Relaxed structures from a DFT study of Al on Mo's site at the 1/2⟨111⟩ 71° mixed dislocation in Mo (Im-3m)

They can include metastable forms and reference structures, such as a clean host or a free molecule. Learned potentials proposed many of the starting structures, and made any amorphous part.

The defect in the dipole's cell (AlMo608), relaxed in PBEsol with the first 411 atoms held:
609
Lattice="37.2058 0 -0.4518 1.2365 31.0146 0.4354 0 0 8.1315" pbc="T T T"
Mo 25.064 1.937 -0.149
Mo 32.927 1.933 -0.083
Mo 28.993 4.07 -0.117
Mo 36.82 4.25 -0.085
Mo 21.181 4.267 -0.144
Mo 25.13 6.333 -0.12
Mo 32.86 6.316 -0.112
Mo 17.371 6.608 -0.111
Mo 28.992 8.49 -0.117
Mo 36.648 8.634 -0.127
Mo 21.357 8.67 -0.1
Mo 13.905 9.036 0.001
Mo 17.725 11.089 -0.047
Mo 14.124 13.567 0.037
Mo 17.855 15.637 0.018
Mo 10.41 11.468 0.111
Mo 10.399 15.875 0.106
Mo 6.924 9.01 0.228
Mo 6.688 13.537 0.182
Mo 22.271 30.952 0.219
Mo 3.434 6.584 0.337
Mo 3.089 11.046 0.273
Mo 30.23 30.675 0.32
Mo 3.693 2.279 0.429
Mo 7.634 4.643 0.438
Mo 38.205 30.953 0.424
Mo 7.77 0.3 0.521
Mo 15.705 0.194 0.643
Mo 11.747 2.535 0.604
Mo 19.779 2.158 0.719
Mo 15.888 4.507 0.737
Mo 11.963 6.821 0.708
Mo 27.685 1.873 0.775
Mo 35.569 2.031 0.842
Mo 31.592 4.093 0.797
Mo 23.794 4.17 0.767
Mo 27.705 6.286 0.785
Mo 35.445 6.386 0.794
Mo 19.969 6.503 0.786
Mo 31.546 8.502 0.784
Mo 23.896 8.584 0.795
Mo 16.336 8.886 0.841
Mo 20.198 10.967 0.831
Mo 16.582 13.432 0.902
Mo 5.072 28.987 0.946
Mo 9.275 9.206 1.041
Mo 12.848 11.391 0.952
Mo 9.16 13.642 1.036
Mo 12.898 15.846 0.98
Mo 16.654 17.957 0.961
Mo 9.136 18.08 1.014
Mo 5.331 20.204 1.024
Mo 12.914 20.298 0.997
Mo 16.745 22.435 0.993
Mo 9.094 22.517 1.004
Mo 5.196 24.632 0.994
Mo 12.935 24.733 1.003
Mo 16.847 26.849 1.021
Mo 9.049 26.926 0.991
Mo 12.955 29.146 1.013
Mo 5.542 11.198 1.137
Mo 5.418 15.718 1.07
Mo 20.862 28.861 1.069
Mo 24.936 30.825 1.146
Mo 6.079 6.699 1.244
Mo 1.978 8.735 1.219
Mo 2.253 4.361 1.279
Mo 32.871 30.719 1.268
Mo 2.436 0.066 1.365
Mo 6.379 2.417 1.367
Mo 36.948 28.74 1.36
Mo 10.411 0.344 1.469
Mo 10.405 4.759 1.465
Mo 18.37 0.067 1.57
Mo 22.428 2.039 1.639
Mo 14.434 2.425 1.569
Mo 30.302 1.872 1.702
Mo 26.396 4.1 1.68
Mo 34.199 4.157 1.712
Mo 18.549 4.379 1.656
Mo 30.28 6.28 1.691
Mo 22.553 6.41 1.687
Mo 14.726 6.717 1.691
Mo 26.442 8.519 1.693
Mo 34.1 8.553 1.686
Mo 18.83 8.77 1.719
Mo 22.694 10.862 1.719
Mo 15.277 11.234 1.798
Mo 19.039 13.299 1.776
Mo 19.135 17.845 1.843
Mo 11.562 9.219 1.891
Mo 11.65 13.653 1.893
Mo 7.902 15.827 1.942
Mo 15.384 15.757 1.855
Mo 11.649 18.09 1.903
Mo 15.437 20.244 1.889
Mo 7.852 20.278 1.916
Mo 19.283 22.349 1.888
Mo 3.993 22.384 1.915
Mo 11.648 22.529 1.905
Mo 7.78 24.703 1.9
Mo 15.511 24.686 1.909
Mo 3.821 26.769 1.873
Mo 19.46 26.752 1.932
Mo 11.648 26.949 1.905
Mo 7.714 29.086 1.871
Mo 15.577 29.082 1.937
Mo 7.973 11.368 1.982
Mo 4.231 13.387 2.03
Mo 4.138 17.908 1.959
Mo 23.527 28.731 1.992
Mo 0.83 6.478 2.149
Mo 4.482 8.855 2.097
Mo 0.609 10.919 2.105
Mo 27.591 30.718 2.084
Mo 1.02 2.149 2.216
Mo 4.919 4.491 2.198
Mo 8.834 6.815 2.218
Mo 35.532 30.827 2.206
Mo 5.109 0.192 2.293
Mo 9.07 2.532 2.331
Mo 13.05 0.301 2.416
Mo 17.114 2.289 2.507
Mo 13.177 4.653 2.495
Mo 25.064 1.937 2.562
Mo 32.927 1.933 2.628
Mo 28.993 4.07 2.593
Mo 36.82 4.25 2.625
Mo 21.181 4.267 2.567
Mo 25.13 6.333 2.59
Mo 32.86 6.316 2.599
Mo 17.371 6.608 2.6
Mo 28.992 8.49 2.594
Mo 36.648 8.634 2.584
Mo 21.357 8.67 2.61
Mo 13.905 9.036 2.712
Mo 17.725 11.089 2.663
Mo 14.124 13.567 2.748
Mo 17.855 15.637 2.729
Mo 2.414 28.87 2.735
Mo 10.41 11.467 2.822
Mo 10.399 15.875 2.816
Mo 6.629 18.014 2.839
Mo 14.158 18.044 2.789
Mo 17.947 20.157 2.78
Mo 10.383 20.311 2.812
Mo 6.541 22.465 2.813
Mo 14.199 22.5 2.805
Mo 18.088 24.609 2.811
Mo 10.36 24.739 2.807
Mo 6.441 26.862 2.786
Mo 14.244 26.919 2.819
Mo 10.339 29.147 2.796
Mo 6.924 9.01 2.939
Mo 6.688 13.537 2.893
Mo 18.212 28.98 2.86
Mo 22.271 30.952 2.93
Mo 3.434 6.584 3.047
Mo 3.089 11.046 2.983
Mo 30.23 30.675 3.031
Mo 3.693 2.279 3.139
Mo 7.634 4.643 3.148
Mo 38.205 30.953 3.135
Mo 7.77 0.3 3.232
Mo 11.747 2.535 3.315
Mo 15.705 0.194 3.353
Mo 19.779 2.158 3.43
Mo 15.888 4.507 3.448
Mo 11.963 6.821 3.419
Mo 27.685 1.873 3.485
Mo 31.592 4.093 3.508
Mo 23.794 4.17 3.477
Mo 27.705 6.286 3.495
Mo 35.445 6.386 3.505
Mo 19.969 6.503 3.497
Mo 31.546 8.502 3.495
Mo 23.896 8.584 3.505
Mo 20.198 10.967 3.542
Mo 35.569 2.031 3.553
Mo 16.336 8.886 3.552
Mo 16.582 13.432 3.612
Mo 12.848 11.391 3.662
Mo 9.16 13.642 3.746
Mo 12.898 15.846 3.691
Mo 16.654 17.957 3.672
Mo 9.136 18.08 3.725
Mo 5.331 20.204 3.735
Mo 12.914 20.298 3.707
Mo 16.745 22.435 3.704
Mo 9.094 22.517 3.714
Mo 5.196 24.632 3.704
Mo 12.935 24.733 3.714
Mo 16.847 26.849 3.732
Mo 9.049 26.926 3.701
Mo 5.072 28.987 3.657
Mo 12.955 29.146 3.724
Mo 9.274 9.205 3.752
Mo 5.542 11.198 3.848
Mo 5.418 15.718 3.78
Mo 20.862 28.861 3.78
Mo 1.978 8.735 3.929
Mo 24.936 30.825 3.857
Mo 2.253 4.361 3.99
Mo 6.079 6.699 3.954
Mo 32.871 30.719 3.978
Mo 2.436 0.066 4.075
Mo 6.379 2.417 4.078
Mo 36.948 28.74 4.071
Mo 10.411 0.344 4.179
Mo 10.405 4.759 4.176
Mo 18.37 0.067 4.28
Mo 22.428 2.039 4.349
Mo 14.434 2.425 4.279
Mo 30.302 1.872 4.413
Mo 26.396 4.1 4.39
Mo 34.199 4.157 4.423
Mo 18.549 4.379 4.367
Mo 30.28 6.28 4.402
Mo 22.553 6.41 4.398
Mo 14.726 6.717 4.402
Mo 26.442 8.519 4.404
Mo 34.1 8.553 4.396
Mo 18.83 8.77 4.429
Mo 22.694 10.862 4.429
Mo 15.277 11.234 4.509
Mo 19.039 13.299 4.487
Mo 11.562 9.219 4.602
Mo 11.65 13.653 4.603
Mo 15.384 15.757 4.565
Mo 19.135 17.845 4.553
Mo 11.649 18.09 4.613
Mo 15.437 20.244 4.6
Mo 7.852 20.278 4.627
Mo 19.283 22.349 4.599
Mo 3.993 22.384 4.626
Mo 11.648 22.529 4.616
Mo 7.78 24.703 4.61
Mo 15.511 24.686 4.619
Mo 3.821 26.769 4.584
Mo 19.46 26.752 4.642
Mo 11.648 26.949 4.616
Mo 7.714 29.086 4.581
Mo 15.577 29.082 4.647
Mo 7.973 11.368 4.693
Mo 4.231 13.387 4.741
Mo 7.902 15.827 4.653
Mo 4.138 17.908 4.669
Mo 23.527 28.731 4.703
Mo 4.482 8.855 4.808
Mo 0.609 10.919 4.816
Mo 27.591 30.718 4.794
Mo 1.02 2.149 4.926
Mo 4.919 4.491 4.909
Mo 0.83 6.478 4.86
Mo 8.834 6.815 4.928
Mo 35.532 30.827 4.917
Mo 5.109 0.192 5.004
Mo 9.07 2.532 5.041
Mo 13.05 0.301 5.126
Mo 17.114 2.289 5.218
Mo 13.177 4.653 5.205
Mo 25.064 1.937 5.272
Mo 32.927 1.933 5.338
Mo 28.993 4.07 5.304
Mo 36.82 4.25 5.336
Mo 21.181 4.267 5.277
Mo 25.13 6.333 5.301
Mo 32.86 6.316 5.309
Mo 17.371 6.608 5.31
Mo 28.992 8.49 5.304
Mo 36.648 8.634 5.294
Mo 21.357 8.67 5.321
Mo 13.905 9.036 5.422
Mo 17.725 11.089 5.374
Mo 17.855 15.637 5.439
Mo 2.414 28.87 5.445
Mo 10.41 11.467 5.532
Mo 14.124 13.567 5.459
Mo 10.399 15.875 5.527
Mo 14.158 18.044 5.5
Mo 17.947 20.157 5.49
Mo 10.383 20.311 5.522
Mo 6.541 22.465 5.524
Mo 14.199 22.5 5.516
Mo 18.088 24.609 5.522
Mo 10.36 24.739 5.518
Mo 6.441 26.862 5.497
Mo 14.244 26.919 5.529
Mo 10.339 29.147 5.507
Mo 6.924 9.01 5.649
Mo 6.688 13.537 5.603
Mo 6.629 18.014 5.55
Mo 18.212 28.98 5.57
Mo 22.271 30.952 5.64
Mo 3.089 11.046 5.694
Mo 30.23 30.675 5.741
Mo 3.693 2.279 5.85
Mo 3.434 6.584 5.758
Mo 38.205 30.953 5.845
Mo 7.77 0.3 5.942
Mo 7.634 4.642 5.859
Mo 11.747 2.535 6.025
Mo 15.705 0.194 6.064
Mo 19.779 2.158 6.14
Mo 11.963 6.821 6.129
Mo 27.685 1.873 6.196
Mo 31.592 4.093 6.218
Mo 23.794 4.17 6.188
Mo 15.888 4.507 6.158
Mo 27.705 6.286 6.206
Mo 35.445 6.386 6.215
Mo 19.969 6.503 6.207
Mo 31.546 8.502 6.205
Mo 23.896 8.584 6.216
Mo 35.569 2.031 6.263
Mo 16.336 8.886 6.262
Mo 20.198 10.967 6.252
Mo 16.582 13.432 6.323
Mo 12.848 11.39 6.373
Mo 12.898 15.846 6.401
Mo 16.654 17.957 6.382
Mo 9.136 18.08 6.435
Mo 5.331 20.204 6.445
Mo 12.914 20.298 6.418
Mo 16.745 22.435 6.415
Mo 9.094 22.517 6.425
Mo 5.196 24.632 6.415
Mo 12.935 24.733 6.424
Mo 16.847 26.849 6.442
Mo 9.049 26.926 6.412
Mo 5.072 28.987 6.367
Mo 12.955 29.146 6.434
Mo 9.274 9.206 6.463
Mo 9.16 13.642 6.457
Mo 5.418 15.718 6.491
Mo 20.862 28.861 6.49
Mo 1.978 8.735 6.64
Mo 5.542 11.198 6.558
Mo 24.936 30.826 6.567
Mo 2.253 4.361 6.7
Mo 6.079 6.699 6.665
Mo 32.871 30.719 6.689
Mo 2.436 0.066 6.786
Mo 6.379 2.417 6.789
Mo 36.948 28.74 6.781
Mo 10.411 0.344 6.89
Mo 10.405 4.758 6.887
Mo 18.37 0.067 6.991
Mo 14.434 2.425 6.99
Mo 30.302 1.872 7.124
Mo 22.428 2.039 7.06
Mo 26.396 4.1 7.101
Mo 34.199 4.157 7.134
Mo 18.549 4.379 7.078
Mo 30.28 6.28 7.113
Mo 22.553 6.41 7.109
Mo 14.726 6.717 7.113
Mo 26.442 8.519 7.115
Mo 34.1 8.553 7.107
Mo 18.83 8.77 7.14
Mo 22.694 10.862 7.14
Mo 15.277 11.234 7.22
Mo 19.039 13.299 7.198
Mo 11.562 9.219 7.313
Mo 11.65 13.653 7.314
Mo 15.384 15.757 7.276
Mo 19.135 17.845 7.264
Mo 11.649 18.09 7.324
Mo 15.437 20.244 7.311
Mo 7.852 20.278 7.338
Mo 19.283 22.349 7.31
Mo 3.993 22.384 7.337
Mo 11.648 22.529 7.327
Mo 7.78 24.703 7.321
Mo 15.511 24.686 7.33
Mo 3.821 26.769 7.295
Mo 11.648 26.949 7.327
Mo 7.714 29.086 7.292
Mo 7.973 11.368 7.404
Mo 7.902 15.827 7.364
Mo 4.138 17.908 7.38
Mo 19.46 26.752 7.353
Mo 23.527 28.731 7.413
Mo 15.577 29.082 7.358
Mo 4.482 8.855 7.519
Mo 0.609 10.919 7.527
Mo 4.231 13.387 7.452
Mo 27.591 30.718 7.504
Mo 1.02 2.149 7.637
Mo 4.919 4.491 7.62
Mo 0.83 6.478 7.571
Mo 8.834 6.815 7.639
Mo 35.532 30.827 7.627
Mo 5.109 0.192 7.715
Mo 13.05 0.301 7.837
Mo 9.07 2.532 7.752
Mo 17.114 2.289 7.929
Mo 13.177 4.653 7.916
Mo 14.158 18.044 8.211
Mo 17.947 20.157 8.201
Mo 10.383 20.311 8.233
Mo 6.541 22.465 8.235
Mo 14.199 22.5 8.227
Mo 18.088 24.609 8.233
Mo 10.36 24.739 8.229
Mo 6.441 26.862 8.208
Mo 14.244 26.919 8.24
Mo 2.414 28.87 8.156
Mo 10.339 29.147 8.218
Mo 6.629 18.014 8.261
Mo 18.212 28.98 8.281
Mo 36.502 13.111 -0.171
Mo 32.737 15.193 -0.15
Mo 32.789 10.741 -0.128
Mo 25.203 10.774 -0.101
Mo 28.991 12.932 -0.114
Mo 21.507 13.175 -0.054
Mo 25.261 15.265 -0.066
Mo 28.983 17.343 -0.095
Mo 21.604 17.721 0.012
Mo 25.369 19.787 -0.004
Mo 21.812 22.248 0.07
Mo 25.914 24.301 0.094
Mo 22.092 26.639 0.132
Mo 2.949 15.581 0.201
Mo 26.207 28.594 0.219
Mo 30.235 26.253 0.322
Mo 34.26 28.601 0.422
Mo 34.561 24.319 0.547
Mo 35.22 15.302 0.719
Mo 31.468 17.408 0.734
Mo 35.101 19.821 0.656
Mo 31.356 21.768 0.725
Mo 27.727 10.72 0.792
Mo 35.309 10.816 0.764
Mo 31.504 12.94 0.774
Mo 23.988 13.063 0.827
Mo 27.744 15.174 0.808
Mo 27.83 19.629 0.81
Mo 20.321 15.509 0.894
Mo 24.063 17.588 0.887
Mo 24.307 22.133 0.948
Mo 20.445 20.052 0.957
Mo 1.457 22.283 1.022
Mo 20.672 24.515 1.002
Mo 1.183 26.657 0.961
Mo 1.665 17.775 1.083
Mo 28.652 24.2 1.076
Mo 24.752 26.513 1.05
Mo 1.771 13.243 1.158
Mo 28.894 28.482 1.183
Mo 33.006 26.373 1.354
Mo 37.555 19.973 1.521
Mo 37.206 24.434 1.453
Mo 37.689 15.439 1.59
Mo 33.951 17.478 1.612
Mo 33.707 22.016 1.561
Mo 30.257 10.709 1.688
Mo 26.481 12.972 1.714
Mo 34.011 13.006 1.659
Mo 30.243 15.143 1.686
Mo 30.234 19.547 1.698
Mo 22.788 15.383 1.77
Mo 26.52 17.454 1.752
Mo 22.919 19.931 1.834
Mo 26.737 21.986 1.792
Mo 23.27 24.41 1.899
Mo 27.462 26.369 2.004
Mo 31.569 28.485 2.168
Mo 31.813 24.187 2.279
Mo 35.724 26.529 2.301
Mo 36.155 22.162 2.401
Mo 36.505 13.11 2.538
Mo 36.407 17.635 2.468
Mo 32.673 19.653 2.522
Mo 32.788 10.738 2.581
Mo 25.205 10.777 2.609
Mo 28.99 12.932 2.594
Mo 32.733 15.202 2.553
Mo 25.261 15.264 2.641
Mo 28.991 17.361 2.609
Mo 29.085 21.808 2.607
Mo 21.507 13.175 2.656
Mo 21.602 17.719 2.72
Mo 25.379 19.787 2.696
Mo 2.823 20.099 2.846
Mo 21.81 22.25 2.779
Mo 25.915 24.303 2.804
Mo 2.604 24.54 2.802
Mo 22.092 26.64 2.843
Mo 2.949 15.581 2.911
Mo 26.208 28.593 2.929
Mo 30.235 26.251 3.033
Mo 34.261 28.6 3.133
Mo 34.56 24.321 3.26
Mo 35.218 15.302 3.432
Mo 35.085 19.821 3.368
Mo 27.727 10.718 3.504
Mo 35.309 10.816 3.475
Mo 31.506 12.942 3.487
Mo 23.985 13.062 3.54
Mo 27.748 15.183 3.522
Mo 31.482 17.371 3.462
Mo 27.789 19.631 3.543
Mo 31.363 21.82 3.46
Mo 20.321 15.51 3.605
Mo 24.064 17.591 3.598
Mo 20.447 20.051 3.668
Mo 24.31 22.131 3.66
Mo 1.458 22.285 3.735
Mo 20.672 24.514 3.713
Mo 1.182 26.657 3.672
Mo 1.665 17.775 3.796
Mo 28.669 24.181 3.792
Mo 24.751 26.513 3.762
Mo 1.77 13.243 3.869
Mo 28.896 28.482 3.895
Mo 33.009 26.379 4.06
Mo 37.549 19.973 4.228
Mo 37.206 24.434 4.163
Mo 37.689 15.438 4.299
Mo 33.95 17.484 4.317
Mo 33.718 22.011 4.267
Mo 30.257 10.709 4.397
Mo 26.484 12.977 4.421
Mo 34.013 13.001 4.367
Mo 30.239 15.144 4.391
Mo 30.229 19.546 4.368
Mo 22.788 15.384 4.479
Mo 26.519 17.449 4.457
Mo 22.913 19.931 4.542
Mo 26.749 21.992 4.5
Mo 23.271 24.41 4.609
Mo 27.465 26.363 4.712
Mo 31.571 28.485 4.879
Mo 31.828 24.207 4.995
Mo 35.723 26.528 5.013
Mo 36.157 22.163 5.113
Mo 36.407 17.633 5.18
Mo 32.788 10.741 5.293
Mo 25.205 10.777 5.321
Mo 28.991 12.931 5.307
Mo 36.502 13.111 5.251
Mo 32.737 15.194 5.267
Mo 29.004 17.398 5.336
Mo 32.632 19.649 5.255
Mo 29.093 21.754 5.342
Mo 21.506 13.175 5.367
Mo 25.259 15.264 5.355
Mo 21.602 17.72 5.433
Mo 25.362 19.787 5.408
Mo 21.81 22.249 5.491
Mo 25.915 24.301 5.517
Mo 2.605 24.541 5.513
Mo 2.95 15.581 5.622
Mo 2.824 20.1 5.557
Mo 22.091 26.64 5.553
Mo 26.209 28.594 5.64
Mo 30.236 26.253 5.744
Mo 34.262 28.602 5.844
Mo 34.562 24.319 5.97
Mo 35.218 15.303 6.14
Mo 35.094 19.821 6.068
Mo 27.726 10.721 6.213
Mo 35.31 10.813 6.186
Mo 31.505 12.941 6.195
Mo 23.987 13.063 6.249
Mo 27.744 15.173 6.226
Mo 31.489 17.353 6.165
Mo 27.761 19.62 6.245
Mo 31.375 21.828 6.163
Mo 20.322 15.51 6.315
Mo 24.063 17.59 6.307
Mo 20.441 20.052 6.379
Mo 24.309 22.13 6.368
Mo 1.456 22.283 6.444
Mo 20.672 24.514 6.423
Mo 1.182 26.656 6.382
Mo 1.663 17.777 6.504
Mo 28.678 24.187 6.483
Mo 24.753 26.513 6.471
Mo 1.77 13.243 6.579
Mo 28.895 28.481 6.604
Mo 33.005 26.374 6.776
Mo 37.547 19.972 6.939
Mo 37.207 24.434 6.874
Mo 37.69 15.438 7.009
Mo 33.955 17.48 7.029
Mo 33.718 22.008 6.98
Mo 30.257 10.708 7.108
Mo 26.484 12.979 7.132
Mo 34.01 13.008 7.08
Mo 30.241 15.141 7.104
Al 30.232 19.546 7.099
Mo 22.787 15.383 7.191
Mo 26.515 17.451 7.171
Mo 26.737 21.983 7.211
Mo 22.921 19.929 7.255
Mo 23.269 24.41 7.32
Mo 27.466 26.364 7.42
Mo 31.57 28.484 7.59
Mo 31.805 24.194 7.719
Mo 35.722 26.528 7.724
Mo 36.156 22.16 7.825
Mo 36.407 17.634 7.892
Mo 32.701 19.643 7.952
Mo 29.073 21.815 8.034
Mo 2.605 24.54 8.224
Mo 2.829 20.1 8.267
